Relaxed crystal structures

CoRhGa2 (Fm-3m), relaxed in r2SCAN:
{"group": "Fm-3m", "cell": {"a": 5.894}, "sites": [["Co", "4a", 0, 0, 0], ["Rh", "4b", 0.5, 0.5, 0.5], ["Ga", "8c", 0.25, 0.25, 0.25]]}

Co8Ni8Ga16H (I4mm), no spin, relaxed in r2SCAN:
{"group": "I4mm", "cell": {"a": 8.103, "c": 11.555}, "sites": [["Co", "2a", 0, 0, 0.99], ["Ni", "2a", 0, 0, 0.2647], ["Co", "2a", 0, 0, 0.5083], ["Ni", "2a", 0, 0, 0.7506], ["Co", "4b", 0, 0.5, 0.0016], ["Ni", "4b", 0, 0.5, 0.2545], ["Ni", "8c", 0.2484, 0.2484, 0.0034], ["Co", "8c", 0.2477, 0.2477, 0.2519], ["Ga", "8d", 0.2552, 0, 0.1277], ["Ga", "8d", 0.2503, 0, 0.38], ["Ga", "8d", 0.2507, 0, 0.6281], ["Ga", "8d", 0.2518, 0, 0.8758], ["H", "2a", 0, 0, 0.1217]]}

CoNiGa2 (Fm-3m), no spin, relaxed in r2SCAN:
{"group": "Fm-3m", "cell": {"a": 5.726}, "sites": [["Co", "4a", 0, 0, 0], ["Ni", "4b", 0.5, 0.5, 0.5], ["Ga", "8c", 0.25, 0.25, 0.25]]}

Co3NiRh4Ga8 (Pm-3m), relaxed in r2SCAN:
{"group": "Pm-3m", "cell": {"a": 5.898}, "sites": [["Ni", "1a", 0, 0, 0], ["Co", "3c", 0, 0.5, 0.5], ["Rh", "1b", 0.5, 0.5, 0.5], ["Rh", "3d", 0.5, 0, 0], ["Ga", "8g", 0.2511, 0.2511, 0.2511]]}

Co2Rh2Ga3Al (Pn-3m), relaxed in r2SCAN:
{"group": "Pn-3m", "origin": 2, "cell": {"a": 5.881}, "sites": [["Co", "4b", 0, 0, 0], ["Rh", "4c", 0.5, 0.5, 0.5], ["Al", "2a", 0.25, 0.25, 0.25], ["Ga", "6d", 0.25, 0.75, 0.75]]}

CoRhGa2 (P4/mmm), relaxed in r2SCAN:
{"group": "P4/mmm", "cell": {"a": 2.926, "c": 5.914}, "sites": [["Co", "1a", 0, 0, 0], ["Rh", "1b", 0, 0, 0.5], ["Ga", "2h", 0.5, 0.5, 0.2363]]}

CoRhGa2 (P4/mmm), relaxed in r2SCAN:
{"group": "P4/mmm", "cell": {"a": 2.955, "c": 11.559}, "sites": [["Co", "2g", 0, 0, 0.119], ["Rh", "2g", 0, 0, 0.3691], ["Ga", "1c", 0.5, 0.5, 0], ["Ga", "2h", 0.5, 0.5, 0.2349], ["Ga", "1d", 0.5, 0.5, 0.5]]}
